Relaxed surfaces of HgZn3Pt4 (P4/mmm)

Miller indices refer to the conventional cell with roughly a = 2.9 Å, c = 14.3 Å. A slab's termination, or an adsorbate's site, needn't be the most stable one. Unless it was free, the lattice is the bulk crystal's, which may come from another functional.

A (001) slab (2 Hg, 8 Pt and 6 Zn atoms), relaxed in r2SCAN:
16
Lattice="4.101 0 0 0 4.101 0 0 0 28.4859" pbc="T T F"
Hg 0 0 7.288
Pt 2.051 0 9.231
Pt 0 2.051 9.231
Zn 0 0 10.845
Zn 2.051 2.051 10.823
Pt 2.051 0 12.544
Pt 0 2.051 12.544
Zn 0 0 14.243
Zn 2.051 2.051 14.243
Pt 2.051 0 15.942
Pt 0 2.051 15.942
Zn 2.051 2.051 17.641
Zn 0 0 17.663
Pt 2.051 0 19.255
Pt 0 2.051 19.255
Hg 2.051 2.051 21.198

A (001) slab (1 Hg, 4 Pt and 3 Zn atoms), relaxed in r2SCAN with the first 3 atoms held:
8
Lattice="2.8999 0 0 0 2.8999 0 0 0 26.3856" pbc="T T F"
Zn 0 0 10.853
Pt 1.45 1.45 12.552
Zn 0 0 14.243
Hg 0 0 7.036
Pt 1.45 1.45 9.212
Pt 1.45 1.45 15.915
Zn 0 0 17.669
Pt 1.45 1.45 19.237

A (104) slab (5 Hg, 20 Pt and 15 Zn atoms), relaxed in r2SCAN:
40
Lattice="2.8999 0 0 0 18.3865 0 0 0 23.6199" pbc="T T F"
Hg 0 11.15 6.919
Zn 0 1.882 7.229
Zn 0 6.332 7.154
Pt 1.45 8.526 7.255
Pt 1.45 4.117 7.367
Zn 0 15.821 7.357
Pt 1.45 18.062 7.485
Pt 1.45 13.633 7.554
Pt 1.45 6.7 9.381
Pt 1.45 2.23 9.51
Zn 0 4.506 9.472
Hg 0 9.346 9.517
Zn 0 0.017 9.59
Pt 1.45 16.149 9.636
Zn 0 13.95 9.667
Pt 1.45 11.779 9.811
Pt 1.45 4.891 11.614
Zn 0 2.681 11.67
Pt 1.45 0.449 11.755
Hg 0 7.41 11.81
Zn 0 16.603 11.81
Pt 1.45 14.371 11.865
Pt 1.45 9.928 12.006
Zn 0 12.138 11.95
Pt 1.45 3.041 13.809
Zn 0 0.87 13.952
Zn 0 14.803 14.03
Pt 1.45 17.058 13.984
Hg 0 5.474 14.103
Zn 0 10.314 14.148
Pt 1.45 12.59 14.11
Pt 1.45 8.12 14.239
Pt 1.45 1.187 16.066
Pt 1.45 15.144 16.135
Pt 1.45 10.703 16.253
Zn 0 17.385 16.263
Pt 1.45 6.294 16.364
Zn 0 12.937 16.391
Zn 0 8.488 16.466
Hg 0 3.67 16.701

A (103) slab (10 Hg, 40 Pt and 30 Zn atoms), relaxed in r2SCAN with the first 30 atoms held:
80
Lattice="5.7997 0 0 0 16.7092 0 0 0 26.5991" pbc="T T F"
Pt 1.45 3.891 11.181
Pt 4.35 3.891 11.181
Zn 0 1.686 11.535
Zn 2.9 1.686 11.535
Pt 1.45 16.238 11.917
Pt 4.35 16.238 11.917
Hg 0 13.69 12.062
Hg 2.9 13.69 12.062
Pt 1.45 11.142 12.206
Pt 4.35 11.142 12.206
Zn 0 8.984 12.589
Zn 2.9 8.984 12.589
Pt 1.45 6.779 12.942
Pt 4.35 6.779 12.942
Zn 0 4.58 13.3
Zn 2.9 4.58 13.3
Pt 1.45 2.381 13.657
Pt 4.35 2.381 13.657
Zn 0 0.176 14.011
Zn 2.9 0.176 14.011
Pt 1.45 14.728 14.393
Pt 4.35 14.728 14.393
Hg 0 12.18 14.537
Hg 2.9 12.18 14.537
Pt 1.45 9.632 14.682
Pt 4.35 9.632 14.682
Zn 0 7.474 15.064
Zn 2.9 7.474 15.064
Pt 1.45 5.269 15.418
Pt 4.35 5.269 15.418
Hg 0 0.045 7.121
Zn 0 11.908 7.599
Zn 2.9 11.974 7.614
Pt 1.403 14.063 7.575
Pt 4.397 14.063 7.575
Pt 1.46 9.848 8.091
Pt 4.339 9.848 8.091
Hg 2.9 16.26 8.096
Zn 0 7.7 8.189
Zn 2.9 7.692 8.177
Pt 1.458 5.643 8.8
Pt 4.341 5.643 8.8
Zn 0 3.527 8.877
Zn 2.9 3.484 8.886
Pt 1.421 1.435 9.386
Pt 4.379 1.435 9.386
Hg 0 15.368 9.673
Pt 1.457 12.628 9.825
Pt 4.342 12.628 9.825
Zn 0 10.481 10.139
Zn 2.9 10.479 10.146
Pt 1.449 8.265 10.486
Pt 4.35 8.265 10.486
Zn 0 6.099 10.867
Zn 2.9 6.097 10.874
Zn 0 3.063 15.725
Zn 2.9 3.062 15.732
Pt 1.451 0.895 16.113
Pt 4.349 0.895 16.113
Zn 0 15.391 16.453
Zn 2.9 15.388 16.46
Pt 1.443 13.242 16.774
Pt 4.357 13.242 16.774
Hg 2.9 10.501 16.926
Pt 1.479 7.726 17.213
Pt 4.321 7.726 17.213
Zn 2.9 5.633 17.722
Zn 0 5.676 17.713
Pt 1.442 3.518 17.8
Pt 4.358 3.518 17.8
Zn 0 1.468 18.422
Zn 2.9 1.46 18.41
Hg 0 9.609 18.503
Pt 1.439 16.021 18.508
Pt 4.36 16.021 18.508
Pt 1.497 11.807 19.024
Pt 4.302 11.807 19.024
Zn 0 13.896 18.985
Zn 2.9 13.962 19
Hg 2.9 9.116 19.478
